Relaxed structures: Fm-3m CoSi2(111) on Fm-3m Co2MnSi(211)

6 cells of CoSi2(111) on 2 of Co2MnSi(211), with [10-1] along [01-1]; the film is strained by +5.0% and −1.0% in the plane and −0.9% along its normal. The learned potential PET-MAD placed the film on the substrate, for up to three pairs of terminations. DFT then relaxed up to 6 Å on each side of the interface, with the rest of the substrate held and the rest of the film rigid, and the same atoms of each slab alone.

The interface (68 Co, 22 Mn and 70 Si atoms), relaxed in r2SCAN+rVV10:
160
Lattice="3.9407 0 0 0 19.3055 0 0 0 38.4" pbc="T T F"
Co 0 0.804 7.646
Mn 0 3.218 7.646
Co 0 5.631 7.646
Si 0 8.044 7.646
Co 0 10.457 7.646
Mn 0 12.87 7.646
Co 0 15.284 7.646
Si 0 17.697 7.646
Mn 1.97 0 8.784
Co 1.97 2.413 8.784
Si 1.97 4.826 8.784
Co 1.97 7.239 8.784
Mn 1.97 9.653 8.784
Co 1.97 12.066 8.784
Si 1.97 14.479 8.784
Co 1.97 16.892 8.784
Si 0 1.609 9.922
Co 0 4.022 9.922
Mn 0 6.435 9.922
Co 0 8.848 9.922
Si 0 11.261 9.922
Co 0 13.675 9.922
Mn 0 16.088 9.922
Co 0 18.501 9.922
Co 1.97 0.804 11.059
Mn 1.97 3.218 11.059
Co 1.97 5.631 11.059
Si 1.97 8.044 11.059
Co 1.97 10.457 11.059
Mn 1.97 12.87 11.059
Co 1.97 15.284 11.059
Si 1.97 17.697 11.059
Mn 0 0 12.197
Co 0 2.413 12.197
Si 0 4.826 12.197
Co 0 7.239 12.197
Mn 0 9.653 12.197
Co 0 12.066 12.197
Si 0 14.479 12.197
Co 0 16.892 12.197
Si 1.97 1.609 13.334
Co 1.97 4.022 13.334
Mn 1.97 6.435 13.334
Co 1.97 8.848 13.334
Si 1.97 11.261 13.334
Co 1.97 13.675 13.334
Mn 1.97 16.088 13.334
Co 1.97 18.501 13.334
Co 3.939 0.801 14.472
Mn 0 3.212 14.462
Co 0.001 5.629 14.473
Si 0.002 8.046 14.475
Co 0.002 10.454 14.472
Mn 0 12.865 14.462
Co 3.94 15.282 14.473
Si 3.939 17.699 14.475
Mn 1.966 0.001 15.609
Co 1.97 2.43 15.618
Si 1.97 4.834 15.61
Co 1.973 7.24 15.616
Mn 1.975 9.654 15.609
Co 1.971 12.082 15.618
Si 1.971 14.487 15.61
Co 1.968 16.893 15.616
Si 3.94 1.599 16.722
Co 3.94 4.027 16.715
Mn 3.94 6.434 16.745
Si 0.001 11.252 16.722
Co 0.001 13.68 16.716
Mn 0.001 16.087 16.745
Co 0.011 8.849 16.787
Co 3.93 18.501 16.787
Co 1.973 0.806 17.868
Mn 1.978 3.257 17.941
Si 1.999 8.056 17.865
Co 1.968 10.458 17.869
Mn 1.963 12.91 17.941
Si 1.942 17.709 17.865
Co 1.965 5.667 17.989
Co 1.976 15.32 17.989
Co 0.019 2.367 18.924
Si 3.878 4.688 18.926
Co 3.922 12.02 18.925
Si 0.064 14.341 18.926
Co 0.084 7.13 19.025
Co 3.857 16.784 19.026
Mn 3.94 9.65 19.117
Mn 0 19.303 19.118
Si 2.063 1.744 20.024
Si 1.878 11.398 20.025
Si 1.695 5.519 20.281
Si 2.249 15.173 20.282
Co 0.752 3.486 21.049
Si 3.498 8.295 20.957
Co 3.193 13.139 21.049
Si 0.447 17.949 20.957
Co 3.611 6.06 21.316
Co 0.333 15.714 21.318
Co 1.581 9.532 21.45
Co 2.364 19.186 21.452
Si 0.379 1.157 21.721
Si 3.565 10.809 21.72
Si 2.747 3.998 21.992
Si 1.549 7.272 22.026
Si 1.199 13.652 21.993
Si 2.396 16.926 22.026
Si 0.857 2.987 23.4
Si 3.09 12.64 23.4
Si 3.059 6.086 23.596
Si 1.001 9.335 23.598
Si 0.889 15.739 23.598
Si 2.947 18.988 23.599
Co 0.987 0.764 24.052
Co 2.961 10.416 24.052
Co 2.822 3.927 24.228
Co 1.072 7.145 24.233
Co 1.125 13.579 24.228
Co 2.877 16.797 24.233
Si 2.953 1.773 24.948
Si 0.995 11.425 24.948
Si 0.915 4.958 24.983
Si 3.025 8.243 24.958
Si 3.032 14.611 24.984
Si 0.923 17.896 24.958
Si 0.988 0.759 26.506
Si 2.959 3.976 26.506
Si 0.988 7.194 26.506
Si 2.959 10.411 26.506
Si 0.988 13.629 26.506
Si 2.959 16.846 26.506
Co 2.957 1.793 27.238
Co 0.987 5.01 27.238
Co 2.957 8.228 27.238
Co 0.987 11.445 27.238
Co 2.957 14.663 27.238
Co 0.987 17.881 27.238
Si 0.989 2.84 27.985
Si 2.959 6.057 27.985
Si 0.989 9.275 27.985
Si 2.959 12.492 27.985
Si 0.989 15.71 27.985
Si 2.959 18.928 27.985
Si 2.953 1.812 29.538
Si 0.982 5.03 29.538
Si 2.953 8.247 29.538
Si 0.982 11.465 29.538
Si 2.953 14.682 29.538
Si 0.982 17.9 29.538
Co 0.981 2.859 30.271
Co 2.952 6.077 30.271
Co 0.981 9.294 30.271
Co 2.952 12.512 30.271
Co 0.981 15.729 30.271
Co 2.952 18.947 30.271
Si 0.981 0.695 30.872
Si 2.951 3.913 30.872
Si 0.981 7.13 30.872
Si 2.951 10.348 30.872
Si 0.981 13.565 30.872
Si 2.951 16.783 30.872

The strained slab of Fm-3m CoSi2(111) alone (24 Co and 48 Si atoms), relaxed in r2SCAN+rVV10:
72
Lattice="3.9407 0 0 0 19.3055 0 0 0 24" pbc="T T F"
Si 2.962 1.862 6.879
Si 0.992 5.08 6.879
Si 2.962 8.297 6.879
Si 0.992 11.515 6.879
Si 2.962 14.732 6.879
Si 0.992 17.95 6.879
Co 0.992 2.909 7.481
Co 2.962 6.126 7.481
Co 0.992 9.344 7.481
Co 2.962 12.561 7.481
Co 0.992 15.779 7.481
Co 2.962 18.996 7.481
Si 0.992 0.745 8.196
Si 2.962 3.962 8.196
Si 0.992 7.18 8.196
Si 2.962 10.397 8.196
Si 0.992 13.615 8.196
Si 2.962 16.832 8.196
Si 0.992 2.94 9.759
Si 2.962 6.158 9.759
Si 0.992 9.376 9.759
Si 2.962 12.593 9.759
Si 0.992 15.811 9.759
Si 2.962 19.028 9.759
Co 0.992 0.768 10.491
Co 2.962 3.986 10.491
Co 0.992 7.203 10.491
Co 2.962 10.421 10.491
Co 0.992 13.638 10.491
Co 2.962 16.856 10.491
Si 2.962 1.803 11.196
Si 0.992 5.021 11.196
Si 2.962 8.238 11.196
Si 0.992 11.456 11.196
Si 2.962 14.673 11.196
Si 0.992 17.891 11.196
Si 0.992 0.787 12.778
Si 2.962 4.005 12.778
Si 0.992 7.223 12.778
Si 2.962 10.44 12.778
Si 0.992 13.658 12.778
Si 2.962 16.875 12.778
Co 2.961 1.822 13.511
Co 0.99 5.039 13.511
Co 2.961 8.257 13.511
Co 0.99 11.474 13.511
Co 2.961 14.692 13.511
Co 0.99 17.91 13.511
Si 0.992 2.869 14.258
Si 2.963 6.086 14.258
Si 0.992 9.304 14.258
Si 2.963 12.521 14.258
Si 0.992 15.739 14.258
Si 2.963 18.956 14.258
Si 2.956 1.841 15.811
Si 0.986 5.059 15.811
Si 2.956 8.276 15.811
Si 0.986 11.494 15.811
Si 2.956 14.711 15.811
Si 0.986 17.929 15.811
Co 0.985 2.888 16.544
Co 2.955 6.105 16.544
Co 0.985 9.323 16.544
Co 2.955 12.541 16.544
Co 0.985 15.758 16.544
Co 2.955 18.976 16.544
Si 0.985 0.724 17.145
Si 2.955 3.941 17.145
Si 0.985 7.159 17.145
Si 2.955 10.377 17.145
Si 0.985 13.594 17.145
Si 2.955 16.812 17.145
